Relaxed structures from a DFT study of H on O's site in a stack of monoclinic ZrO2(010) between TiN(001) electrodes

They can include metastable forms and reference structures, such as a clean host or a free molecule. Learned potentials proposed many of the starting structures, and made any amorphous part.

A periodic cell (HN60O111Ti60Zr56, net moment 0.6 μB), relaxed in r2SCAN:
288
Lattice="10.6607 0 0 3.6445 10.1684 0 0.1102 0.0105 29.9772" pbc="T T T"
Ti 9.62 1.457 0.024
Ti 5.588 2.358 0.035
Ti 1.392 3.2 -0.002
N 12.362 5.224 0.045
Ti 10.278 5.692 0.035
N 8.232 6.079 0.008
Ti 4.484 8.944 0.046
Ti 3.179 0.579 0.08
N 7.605 1.874 0.072
Ti 7.914 3.977 0.104
N 5.878 4.395 0.051
Ti 3.802 4.829 0.054
Ti 6.193 6.479 0.058
Ti 12.653 7.248 0.087
N 10.624 7.764 0.069
Ti 8.559 8.126 0.087
N 6.486 8.624 0.067
Ti 10.888 9.93 0.103
Ti 5.229 0.156 2.113
N 3.154 0.582 2.102
Ti 1.08 0.989 2.07
N 9.678 1.42 2.098
N 5.537 2.278 2.116
Ti 3.459 2.714 2.108
N 1.403 3.109 2.082
Ti 10.007 3.523 2.055
N 7.936 3.965 2.114
N 3.783 4.813 2.118
Ti 12.369 5.226 2.132
N 10.306 5.649 2.122
N 6.172 6.503 2.122
Ti 4.103 6.921 2.139
N 12.695 7.345 2.129
Ti 10.633 7.76 2.149
N 8.559 8.201 2.138
Ti 6.482 8.624 2.14
N 4.415 9.041 2.1
Ti 13.001 9.479 2.065
Ti 7.618 1.851 2.159
Ti 5.853 4.384 2.152
Ti 8.24 6.09 2.162
N 10.94 9.892 2.151
N 5.225 0.153 4.22
Ti 3.147 0.579 4.195
N 1.088 0.999 4.196
Ti 9.689 1.419 4.216
N 7.612 1.843 4.244
Ti 5.538 2.273 4.228
N 3.471 2.692 4.203
Ti 1.393 3.116 4.222
N 9.998 3.534 4.231
Ti 7.943 3.953 4.234
N 5.86 4.383 4.247
Ti 3.784 4.807 4.214
N 12.379 5.232 4.247
Ti 10.316 5.64 4.237
N 8.245 6.077 4.241
Ti 6.173 6.499 4.234
N 4.104 6.93 4.221
Ti 12.689 7.356 4.224
Ti 8.566 8.201 4.236
N 6.487 8.624 4.231
Ti 4.401 9.062 4.217
N 13.011 9.471 4.234
Ti 10.962 9.888 4.247
N 10.626 7.772 4.258
Ti 5.22 0.16 6.31
N 3.157 0.572 6.321
Ti 1.09 1.01 6.314
N 9.681 1.418 6.346
Ti 7.604 1.822 6.331
Ti 3.482 2.675 6.296
N 1.407 3.115 6.329
N 7.931 3.95 6.328
N 3.795 4.811 6.3
N 10.311 5.655 6.341
Ti 8.249 6.071 6.323
N 6.176 6.509 6.325
Ti 4.098 6.938 6.301
N 12.698 7.356 6.343
N 8.554 8.198 6.341
Ti 6.494 8.623 6.326
N 4.423 9.057 6.326
N 10.94 9.89 6.343
N 5.545 2.264 6.357
Ti 9.991 3.536 6.416
Ti 5.87 4.387 6.365
Ti 12.39 5.238 6.394
Ti 10.622 7.773 6.386
Ti 13.018 9.471 6.398
Ti 3.824 4.807 8.334
N 5.22 0.146 8.408
Ti 3.18 0.605 8.435
N 1.088 1.025 8.421
Ti 9.675 1.415 8.406
Ti 5.502 2.214 8.438
N 3.486 2.686 8.395
Ti 1.495 3.046 8.382
Ti 7.897 3.941 8.384
Ti 10.272 5.646 8.4
N 8.249 6.061 8.399
Ti 6.17 6.536 8.382
N 4.119 6.946 8.381
Ti 12.79 7.382 8.405
Ti 8.487 8.215 8.39
Ti 4.49 9.048 8.381
Ti 10.87 9.936 8.384
N 7.591 1.812 8.49
N 5.853 4.39 8.498
N 12.407 5.249 8.494
N 10.611 7.769 8.518
N 6.491 8.621 8.525
N 9.999 3.53 8.563
N 13.044 9.481 8.575
H 3.905 4.772 10.277
O 3.082 0.469 10.406
O 6.174 6.527 10.433
O 1.419 3.218 10.477
O 7.855 3.723 10.549
O 4.512 9.144 10.482
O 11.035 9.764 10.467
O 5.591 2.407 10.632
O 12.632 7.438 10.642
O 8.444 8.183 10.588
O 9.489 1.451 10.677
Zr 9.868 3.57 10.727
Zr 5.96 4.544 10.689
Zr 1.982 5.328 10.653
O 10.501 5.601 10.675
Zr 10.367 7.761 10.68
Zr 13.242 9.476 10.82
Zr 6.447 8.494 10.992
Zr 7.211 1.497 11.287
Zr 1.812 1.44 11.53
O 10.791 3.079 12.638
O 0.53 0.367 12.741
O 5.412 4.721 12.693
O 2.49 5.259 12.704
O 6.782 9.813 12.734
O 12.28 9.961 12.705
O 6.015 0.497 12.765
O 5.361 7.589 12.768
O 10.578 7.624 12.78
O 8.2 5.252 12.853
O 2.816 2.369 12.984
O 7.949 2.466 13.013
Zr 9.707 1.443 13.685
Zr 4.157 6.133 13.695
Zr 4.404 1.193 13.756
Zr 9.397 6.355 13.917
Zr 6.907 4.119 14.047
Zr 1.476 3.856 14.072
Zr 10.838 9.31 14.067
Zr 5.474 9.119 14.175
O 4.966 2.892 14.71
O 3.771 7.942 14.731
O 9.042 8.151 14.733
O 10.817 5.354 15.009
O 10.321 2.821 15.085
O 8.647 0.373 15.227
O 2.813 5.277 15.231
O 5.448 5.388 15.21
O 3.333 0.296 15.261
O 0.668 0.253 15.371
O 5.981 0.335 15.373
O 8.101 5.406 15.377
O 2.241 2.849 15.604
O 11.786 8.027 15.554
O 7.478 2.954 15.687
O 6.471 8.013 15.656
Zr 4.012 3.886 16.263
Zr 13.559 9.084 16.254
Zr 9.245 3.888 16.398
Zr 8.245 9.116 16.362
Zr 11.953 6.284 16.687
Zr 1.992 1.152 16.798
Zr 7.327 1.198 16.799
Zr 6.593 6.279 16.775
O 3.823 2.205 17.446
O 2.965 7.341 17.384
O 8.304 7.368 17.442
O 9.07 2.238 17.561
O 10.503 4.92 17.714
O 5.156 4.874 17.776
O 2.493 4.869 17.882
O 4.217 9.922 17.852
O 6.88 9.963 17.928
O 9.554 9.957 17.873
O 12.223 9.952 17.9
O 7.825 4.889 17.958
O 1.092 2.261 18.215
O 10.985 7.336 18.233
O 6.435 2.272 18.274
O 5.63 7.311 18.29
Zr 3.88 6.241 18.891
Zr 9.248 6.27 18.921
Zr 10.04 1.13 18.973
Zr 4.717 1.186 18.983
Zr 11.861 3.989 19.348
Zr 6.514 4.011 19.389
Zr 5.635 9.052 19.387
Zr 10.964 9.076 19.39
O 4.75 2.942 20.047
O 10.103 2.901 20.049
O 3.871 7.98 20.057
O 9.225 7.99 20.09
O 2.604 5.399 20.423
O 10.613 5.373 20.417
O 0.795 0.279 20.485
O 3.457 0.276 20.493
O 6.117 0.294 20.523
O 8.773 0.273 20.508
O 5.27 5.393 20.493
O 7.951 5.397 20.456
O 2.119 2.902 20.802
O 7.391 2.911 20.874
O 6.581 8.015 20.895
O 11.849 8.002 20.898
Zr 9.163 3.941 21.495
Zr 3.831 4 21.515
Zr 13.633 9.01 21.531
Zr 8.32 9.045 21.577
Zr 2.081 1.155 21.983
Zr 11.855 6.233 21.974
Zr 6.562 6.271 21.998
Zr 7.353 1.231 22.088
O 3.791 2.302 22.646
O 9.089 2.265 22.695
O 2.839 7.354 22.715
O 8.256 7.366 22.82
O 10.47 4.798 22.921
O 4.202 9.932 22.98
O 9.5 10.07 23.017
O 2.456 4.825 23.085
O 5.129 4.848 23.056
O 7.765 4.851 23.095
O 1.019 2.272 23.309
O 5.456 7.362 23.318
O 6.856 10.113 23.361
O 10.864 7.28 23.464
O 12.12 10.095 23.469
O 6.422 2.346 23.56
Zr 10.139 1.189 24.146
Zr 9.26 5.967 24.117
Zr 3.825 6.217 24.15
Zr 4.699 1.427 24.261
Zr 10.592 9.024 24.537
Zr 12.047 3.804 24.626
Zr 5.506 8.968 24.579
Zr 6.376 4.218 24.696
O 2.762 2.612 25.474
O 10.237 2.647 25.517
O 10.64 5.013 25.543
O 4.007 7.794 25.497
O 5.63 0.083 25.614
O 0.839 0.297 25.59
O 5.179 5.55 25.614
O 2.389 5.649 25.602
O 9.631 7.402 25.649
O 5.188 2.884 25.652
O 7.94 5.241 25.672
O 6.893 8.298 25.803
O 11.957 8.675 25.965
Zr 11.507 6.645 26.535
Zr 7.824 6.998 26.903
Zr 3.788 2.983 27.316
Zr 4.316 6.748 27.299
Zr 10.173 3.63 27.409
Zr 1.309 0.83 27.595
Zr 5.427 0.172 27.727
O 3.345 0.832 27.724
O 9.909 1.328 27.846
O 1.496 2.993 27.833
Zr 12.895 9.444 27.772
O 10.38 5.645 27.928
O 12.933 7.29 27.928
O 4.393 9.006 27.922
O 5.551 2.212 28.027
O 3.87 4.861 27.955
O 6.203 6.578 27.985
O 8.711 8.334 28.044
O 11.026 10.058 28.025
N 10.09 3.554 29.821
N 1.215 0.965 29.863
N 3.573 2.735 29.919
N 4.217 6.921 29.932
N 13.088 9.463 29.916
N 5.322 0.172 29.967

A periodic cell (HN60O111Ti60Zr56, net moment 0.7 μB), relaxed in r2SCAN:
288
Lattice="10.6607 0 0 3.6445 10.1684 0 0.1102 0.0105 29.9772" pbc="T T T"
Ti 9.604 1.478 0.03
Ti 5.56 2.379 0.043
Ti 1.37 3.218 0.006
Ti 10.253 5.714 0.038
N 8.21 6.102 0.01
Ti 3.153 0.6 0.088
N 7.584 1.896 0.083
Ti 7.89 3.998 0.113
N 5.855 4.417 0.058
Ti 3.781 4.847 0.059
N 12.338 5.246 0.054
Ti 6.169 6.503 0.066
Ti 12.636 7.268 0.092
N 10.602 7.786 0.079
Ti 8.534 8.153 0.093
N 6.463 8.648 0.076
Ti 4.46 8.973 0.053
Ti 10.868 9.953 0.113
Ti 5.204 0.18 2.124
N 3.127 0.608 2.112
Ti 1.055 1.015 2.077
N 9.654 1.447 2.111
N 5.512 2.302 2.125
Ti 3.433 2.74 2.114
N 1.377 3.134 2.092
Ti 9.982 3.548 2.074
N 7.911 3.991 2.124
N 3.757 4.837 2.121
Ti 12.341 5.25 2.144
N 10.28 5.675 2.127
N 6.147 6.528 2.128
Ti 4.079 6.946 2.14
N 12.67 7.37 2.137
N 8.533 8.226 2.145
N 4.39 9.068 2.108
Ti 12.976 9.506 2.076
Ti 7.592 1.877 2.168
Ti 5.829 4.407 2.161
Ti 8.216 6.116 2.167
Ti 10.611 7.785 2.156
Ti 6.454 8.652 2.151
N 10.915 9.919 2.161
N 5.196 0.182 4.232
Ti 3.117 0.61 4.206
N 1.057 1.029 4.215
Ti 9.658 1.449 4.243
Ti 5.511 2.299 4.236
N 3.441 2.719 4.214
Ti 1.36 3.142 4.236
N 9.967 3.564 4.243
Ti 7.913 3.981 4.247
N 5.831 4.411 4.249
Ti 3.758 4.831 4.218
N 12.35 5.259 4.25
N 8.216 6.106 4.248
Ti 6.149 6.528 4.234
N 4.078 6.958 4.223
Ti 12.661 7.391 4.239
Ti 8.538 8.231 4.248
N 6.46 8.653 4.238
Ti 4.375 9.095 4.227
N 12.983 9.503 4.243
N 7.583 1.873 4.259
Ti 10.283 5.671 4.252
N 10.598 7.803 4.263
Ti 10.932 9.919 4.259
Ti 5.188 0.195 6.324
N 3.12 0.604 6.339
Ti 1.053 1.051 6.344
Ti 3.439 2.706 6.31
N 3.758 4.84 6.297
Ti 8.222 6.098 6.33
N 6.15 6.538 6.328
Ti 4.07 6.967 6.302
N 12.669 7.392 6.345
Ti 6.462 8.655 6.327
N 4.394 9.093 6.335
N 9.649 1.458 6.375
Ti 7.574 1.859 6.354
N 5.508 2.296 6.367
N 1.37 3.152 6.351
Ti 9.961 3.57 6.415
N 7.899 3.982 6.36
Ti 5.833 4.414 6.356
Ti 12.356 5.27 6.375
N 10.283 5.685 6.362
Ti 10.595 7.809 6.388
N 8.525 8.23 6.351
Ti 12.994 9.512 6.402
N 10.912 9.926 6.357
Ti 3.782 4.841 8.32
N 5.186 0.181 8.421
Ti 9.651 1.493 8.447
N 3.435 2.717 8.408
Ti 1.433 3.126 8.421
Ti 7.841 3.984 8.437
Ti 10.248 5.658 8.421
N 8.226 6.09 8.394
Ti 6.146 6.56 8.395
N 4.09 6.98 8.376
Ti 12.754 7.417 8.393
Ti 8.463 8.253 8.399
Ti 4.462 9.045 8.394
Ti 10.849 9.969 8.399
Ti 3.136 0.641 8.459
N 1.051 1.073 8.458
N 7.544 1.845 8.524
Ti 5.452 2.251 8.454
N 5.799 4.426 8.48
N 12.397 5.299 8.504
N 10.585 7.803 8.521
N 6.468 8.647 8.515
N 9.939 3.589 8.637
N 13.024 9.524 8.579
O 3.01 0.483 10.438
O 6.243 6.524 10.41
O 1.362 3.346 10.508
O 7.75 3.775 10.536
O 4.486 9.03 10.452
O 11.043 9.81 10.479
O 5.52 2.443 10.614
O 10.501 5.656 10.637
O 12.608 7.497 10.609
O 8.445 8.215 10.566
O 9.462 1.528 10.68
Zr 5.642 4.629 10.704
Zr 2.159 5.396 10.735
Zr 10.377 7.793 10.683
Zr 13.267 9.531 10.85
Zr 9.725 3.76 10.975
Zr 6.445 8.505 11.025
Zr 7.187 1.574 11.209
H 4.018 5.856 11.42
Zr 1.758 1.573 11.483
O 0.547 0.342 12.623
O 10.805 2.998 12.658
O 12.348 9.882 12.74
O 6.068 0.52 12.761
O 5.542 4.627 12.768
O 8.603 5.012 12.796
O 2.275 5.208 12.817
O 5.469 7.54 12.775
O 10.607 7.623 12.771
O 6.883 9.723 12.773
O 2.823 2.341 12.982
O 8.015 2.422 12.971
Zr 4.151 6.07 13.576
Zr 4.424 1.154 13.734
Zr 9.758 1.361 13.681
Zr 9.528 6.317 13.934
Zr 7.025 4.045 14.028
Zr 1.468 3.797 14.129
Zr 10.858 9.302 14.066
Zr 5.545 9.048 14.179
O 5.017 2.834 14.707
O 3.806 7.883 14.677
O 9.084 8.115 14.734
O 10.341 2.781 15.092
O 10.847 5.307 15.098
O 8.674 0.339 15.234
O 2.858 5.222 15.235
O 5.485 5.346 15.2
O 0.694 0.221 15.306
O 3.375 0.262 15.273
O 8.13 5.388 15.305
O 6.02 0.301 15.382
O 11.825 7.984 15.544
O 2.295 2.797 15.625
O 7.521 2.919 15.683
O 6.505 7.985 15.67
Zr 4.077 3.855 16.229
Zr 13.601 9.029 16.209
Zr 9.282 3.867 16.405
Zr 8.289 9.078 16.362
Zr 6.609 6.229 16.747
Zr 12.005 6.25 16.711
Zr 2.037 1.111 16.793
Zr 7.367 1.158 16.807
O 3.017 7.314 17.374
O 8.347 7.32 17.423
O 3.863 2.17 17.453
O 9.107 2.212 17.559
O 10.533 4.881 17.742
O 5.189 4.836 17.779
O 4.257 9.89 17.817
O 2.521 4.849 17.9
O 7.855 4.852 17.93
O 6.921 9.924 17.934
O 9.593 9.924 17.879
O 12.263 9.919 17.899
O 1.131 2.224 18.219
O 11.027 7.303 18.243
O 6.475 2.24 18.278
O 5.669 7.271 18.284
Zr 3.916 6.206 18.891
Zr 9.275 6.243 18.915
Zr 10.081 1.096 18.959
Zr 4.747 1.162 18.98
Zr 6.543 3.983 19.381
Zr 11.888 3.957 19.351
Zr 5.669 9.014 19.375
Zr 11 9.051 19.388
O 3.899 7.95 20.048
O 4.785 2.914 20.055
O 10.131 2.867 20.052
O 9.253 7.963 20.084
O 10.639 5.342 20.431
O 2.631 5.373 20.433
O 7.976 5.368 20.443
O 0.829 0.244 20.474
O 8.807 0.247 20.506
O 3.489 0.251 20.497
O 6.153 0.262 20.528
O 5.298 5.367 20.494
O 2.148 2.872 20.806
O 7.419 2.888 20.876
O 6.61 7.988 20.893
O 11.873 7.978 20.906
Zr 9.192 3.916 21.492
Zr 3.856 3.975 21.516
Zr 13.666 8.982 21.522
Zr 8.351 9.02 21.568
Zr 2.104 1.129 21.981
Zr 6.584 6.246 21.998
Zr 11.877 6.21 21.978
Zr 7.381 1.208 22.086
O 9.116 2.242 22.694
O 3.809 2.282 22.654
O 2.865 7.333 22.715
O 8.283 7.343 22.818
O 10.487 4.777 22.937
O 4.224 9.91 22.977
O 9.52 10.051 23.019
O 2.476 4.805 23.09
O 5.147 4.828 23.06
O 7.781 4.831 23.099
O 1.041 2.25 23.31
O 5.482 7.338 23.321
O 6.878 10.092 23.368
O 10.888 7.256 23.481
O 12.137 10.077 23.478
O 6.449 2.324 23.565
Zr 10.16 1.167 24.143
Zr 9.269 5.951 24.124
Zr 3.841 6.198 24.154
Zr 4.727 1.4 24.253
Zr 10.605 9.007 24.538
Zr 12.046 3.797 24.62
Zr 5.534 8.945 24.581
Zr 6.384 4.198 24.701
O 2.74 2.62 25.5
O 10.242 2.629 25.516
O 4.023 7.784 25.496
O 5.637 0.063 25.621
O 0.867 0.286 25.587
O 5.181 2.863 25.644
O 10.644 4.996 25.562
O 5.181 5.524 25.625
O 2.388 5.654 25.6
O 7.95 5.218 25.682
O 9.638 7.389 25.656
O 6.912 8.256 25.803
O 11.959 8.676 25.979
Zr 11.51 6.642 26.541
Zr 7.844 6.974 26.929
Zr 3.776 2.998 27.315
Zr 4.313 6.757 27.302
Zr 10.154 3.638 27.398
Zr 1.292 0.849 27.579
Zr 5.413 0.186 27.727
O 3.327 0.848 27.733
O 9.892 1.342 27.849
O 1.471 3.011 27.844
Zr 12.878 9.454 27.785
O 10.347 5.662 27.928
O 12.924 7.299 27.937
O 4.374 9.03 27.927
O 5.535 2.228 28.033
O 3.851 4.875 27.961
O 6.195 6.592 27.991
O 11.009 10.078 28.035
O 8.693 8.354 28.052
N 10.066 3.574 29.832
N 1.191 0.989 29.871
N 3.551 2.756 29.924
N 4.196 6.943 29.936
N 13.067 9.484 29.928
N 5.3 0.194 29.974

A periodic cell (HN60O111Ti60Zr56, net moment 0.7 μB), relaxed in r2SCAN:
288
Lattice="10.6607 0 0 3.6445 10.1684 0 0.1102 0.0105 29.9772" pbc="T T T"
N 5.151 0.174 -0.003
Ti 9.565 1.474 0.031
Ti 5.519 2.367 0.047
Ti 1.332 3.21 0.004
Ti 10.21 5.705 0.033
N 8.169 6.093 0.009
Ti 3.116 0.591 0.087
N 7.544 1.887 0.083
Ti 7.849 3.986 0.112
N 5.814 4.408 0.062
Ti 3.742 4.839 0.056
N 12.298 5.238 0.053
Ti 6.129 6.495 0.067
Ti 12.596 7.257 0.093
N 10.564 7.775 0.079
Ti 8.495 8.147 0.096
N 6.425 8.64 0.076
Ti 4.422 8.962 0.053
Ti 10.828 9.945 0.115
Ti 5.161 0.169 2.124
N 3.083 0.596 2.109
Ti 1.01 1.004 2.075
N 9.609 1.436 2.11
N 5.468 2.29 2.127
Ti 3.387 2.731 2.112
N 1.332 3.122 2.091
Ti 9.938 3.537 2.074
N 7.866 3.979 2.124
N 3.712 4.826 2.122
Ti 12.295 5.239 2.144
N 10.235 5.664 2.126
N 6.103 6.517 2.131
Ti 4.035 6.932 2.14
N 12.625 7.359 2.138
N 8.489 8.215 2.147
N 4.345 9.056 2.109
Ti 12.931 9.495 2.079
Ti 7.549 1.865 2.168
Ti 5.785 4.396 2.165
Ti 8.172 6.103 2.166
Ti 10.566 7.773 2.156
Ti 6.41 8.639 2.152
N 10.871 9.907 2.162
N 5.145 0.168 4.23
Ti 3.066 0.594 4.205
N 1.006 1.014 4.209
Ti 9.607 1.433 4.241
Ti 5.461 2.284 4.236
N 3.391 2.704 4.21
Ti 1.31 3.127 4.235
N 9.917 3.55 4.238
Ti 3.709 4.816 4.226
N 8.165 6.091 4.247
Ti 6.098 6.514 4.238
N 4.028 6.943 4.225
Ti 12.612 7.376 4.241
Ti 8.486 8.215 4.246
N 6.408 8.637 4.237
Ti 4.325 9.078 4.228
N 12.932 9.488 4.243
N 7.533 1.861 4.262
Ti 7.862 3.969 4.25
N 5.782 4.396 4.253
N 12.297 5.244 4.25
Ti 10.232 5.659 4.259
N 10.548 7.789 4.26
Ti 10.88 9.905 4.258
Ti 5.134 0.184 6.322
N 3.063 0.586 6.33
Ti 0.991 1.033 6.336
Ti 3.383 2.688 6.304
N 1.312 3.135 6.349
N 3.703 4.82 6.283
Ti 8.162 6.076 6.33
N 6.092 6.517 6.339
Ti 4.015 6.942 6.306
N 8.467 8.213 6.342
Ti 6.403 8.632 6.327
N 4.337 9.071 6.334
N 9.591 1.442 6.373
Ti 7.518 1.85 6.359
N 5.452 2.282 6.369
Ti 9.902 3.553 6.4
N 7.84 3.967 6.373
Ti 5.779 4.396 6.353
Ti 12.296 5.252 6.37
N 10.225 5.668 6.359
N 12.613 7.373 6.351
Ti 10.541 7.798 6.381
Ti 12.935 9.493 6.402
N 10.855 9.913 6.356
Ti 3.709 4.804 8.292
N 5.125 0.17 8.415
Ti 3.071 0.627 8.439
N 0.986 1.047 8.435
N 3.369 2.692 8.388
Ti 1.346 3.113 8.418
Ti 10.173 5.63 8.412
N 8.156 6.076 8.402
Ti 6.084 6.504 8.421
N 4.023 6.939 8.382
Ti 12.697 7.365 8.398
Ti 8.389 8.233 8.381
Ti 4.407 9.024 8.389
Ti 10.78 9.968 8.397
Ti 9.605 1.491 8.452
N 7.481 1.836 8.543
Ti 5.391 2.261 8.456
Ti 7.796 3.968 8.469
N 5.746 4.404 8.53
N 10.522 7.794 8.498
N 6.402 8.618 8.508
N 9.882 3.568 8.621
N 12.337 5.283 8.557
N 12.962 9.495 8.564
H 3.623 4.491 10.076
O 2.934 0.464 10.392
O 6.105 6.493 10.444
O 4.415 8.982 10.449
O 1.29 3.331 10.529
O 10.389 5.66 10.533
O 8.364 8.202 10.53
O 10.985 9.817 10.477
O 9.425 1.5 10.646
O 5.444 2.465 10.643
O 7.72 3.767 10.572
O 12.528 7.454 10.607
Zr 10.298 7.81 10.642
Zr 5.493 4.611 10.846
Zr 13.195 9.499 10.794
Zr 1.971 5.365 10.864
Zr 6.402 8.52 11.002
Zr 9.691 3.751 11.116
Zr 7.176 1.624 11.185
Zr 1.794 1.569 11.563
O 3.785 5.412 11.995
O 10.841 2.762 12.641
O 0.68 0.249 12.694
O 10.54 7.785 12.693
O 12.424 9.846 12.747
O 6.938 9.889 12.727
O 6.142 0.574 12.767
O 8.802 4.963 12.763
O 11.694 5.293 12.796
O 5.658 7.629 12.807
O 8.13 2.426 12.926
O 2.854 2.47 12.99
Zr 4.505 1.22 13.712
Zr 9.848 1.253 13.702
Zr 4.448 6.178 13.731
Zr 9.889 6.233 13.856
Zr 7.234 4.053 13.966
Zr 1.4 3.763 14.127
Zr 10.9 9.318 14.081
Zr 5.649 9.18 14.175
O 5.099 2.909 14.625
O 3.977 7.97 14.752
O 2.992 5.169 14.938
O 9.345 8.004 14.852
O 10.359 2.82 15.044
O 5.675 5.337 15.153
O 8.296 5.411 15.242
O 0.744 0.313 15.32
O 3.45 0.298 15.254
O 8.719 0.33 15.26
O 10.928 5.25 15.335
O 6.058 0.334 15.357
O 11.964 7.963 15.506
O 6.645 8.003 15.629
O 2.338 2.845 15.679
O 7.567 2.949 15.699
Zr 4.135 3.86 16.154
Zr 13.681 9.057 16.234
Zr 8.386 9.059 16.321
Zr 9.355 3.924 16.414
Zr 6.732 6.25 16.732
Zr 2.124 1.153 16.809
Zr 7.434 1.197 16.802
Zr 12.02 6.319 16.796
O 3.981 2.182 17.404
O 3.085 7.337 17.384
O 9.196 2.218 17.535
O 8.406 7.343 17.468
O 5.249 4.849 17.723
O 2.569 4.878 17.843
O 4.33 9.908 17.82
O 7.911 4.867 17.923
O 10.56 4.889 17.853
O 6.996 9.943 17.928
O 9.665 9.936 17.865
O 12.329 9.937 17.919
O 5.738 7.28 18.25
O 1.214 2.236 18.252
O 6.561 2.236 18.313
O 11.061 7.341 18.258
Zr 3.991 6.2 18.863
Zr 10.138 1.116 18.963
Zr 4.805 1.164 18.966
Zr 9.309 6.254 18.959
Zr 6.585 3.989 19.373
Zr 11.931 3.985 19.352
Zr 5.732 9.024 19.355
Zr 11.049 9.101 19.406
O 4.808 2.935 20.023
O 3.969 7.944 20.033
O 10.173 2.883 20.059
O 9.314 7.984 20.116
O 2.673 5.378 20.402
O 8.014 5.375 20.446
O 0.881 0.243 20.468
O 3.534 0.261 20.493
O 6.195 0.289 20.53
O 8.858 0.263 20.521
O 5.341 5.373 20.48
O 10.677 5.361 20.47
O 2.175 2.888 20.822
O 7.445 2.91 20.894
O 6.656 7.991 20.883
O 11.932 7.987 20.891
Zr 9.229 3.92 21.504
Zr 3.887 3.98 21.503
Zr 13.728 8.972 21.495
Zr 8.382 9.031 21.572
Zr 2.133 1.139 21.979
Zr 11.906 6.23 21.989
Zr 6.61 6.255 21.999
Zr 7.413 1.225 22.101
O 3.847 2.286 22.642
O 9.147 2.249 22.698
O 2.895 7.345 22.715
O 8.299 7.353 22.828
O 10.511 4.782 22.961
O 4.247 9.912 22.973
O 9.543 10.065 23.02
O 2.499 4.816 23.081
O 5.169 4.836 23.053
O 7.801 4.841 23.103
O 1.066 2.252 23.31
O 5.501 7.345 23.315
O 6.899 10.103 23.377
O 10.9 7.271 23.476
O 12.143 10.104 23.522
O 6.473 2.334 23.576
Zr 10.184 1.16 24.146
Zr 9.279 5.958 24.129
Zr 3.859 6.202 24.151
Zr 4.744 1.408 24.252
Zr 10.612 9.014 24.545
Zr 12.051 3.811 24.609
Zr 5.564 8.943 24.586
Zr 6.395 4.198 24.703
O 2.747 2.642 25.493
O 10.256 2.625 25.517
O 4.04 7.788 25.492
O 5.629 0.06 25.622
O 0.893 0.286 25.586
O 5.189 2.864 25.648
O 10.651 4.992 25.571
O 5.183 5.519 25.626
O 2.39 5.674 25.593
O 7.965 5.197 25.692
O 9.643 7.388 25.662
O 6.926 8.214 25.8
O 11.96 8.669 25.987
Zr 11.501 6.64 26.548
Zr 7.848 6.941 26.953
Zr 3.761 2.997 27.309
Zr 4.295 6.755 27.296
Zr 10.129 3.639 27.386
Zr 1.264 0.848 27.583
Zr 5.383 0.178 27.725
O 3.3 0.845 27.729
O 9.86 1.334 27.843
O 1.441 3.009 27.841
Zr 12.85 9.452 27.794
O 10.295 5.666 27.921
O 12.904 7.293 27.945
O 4.344 9.025 27.929
O 5.509 2.219 28.037
O 3.825 4.873 27.958
O 6.173 6.588 27.991
O 10.976 10.064 28.037
O 8.666 8.351 28.057
N 10.025 3.568 29.828
N 1.153 0.981 29.872
N 3.513 2.748 29.923
N 4.159 6.934 29.94
N 13.028 9.476 29.933
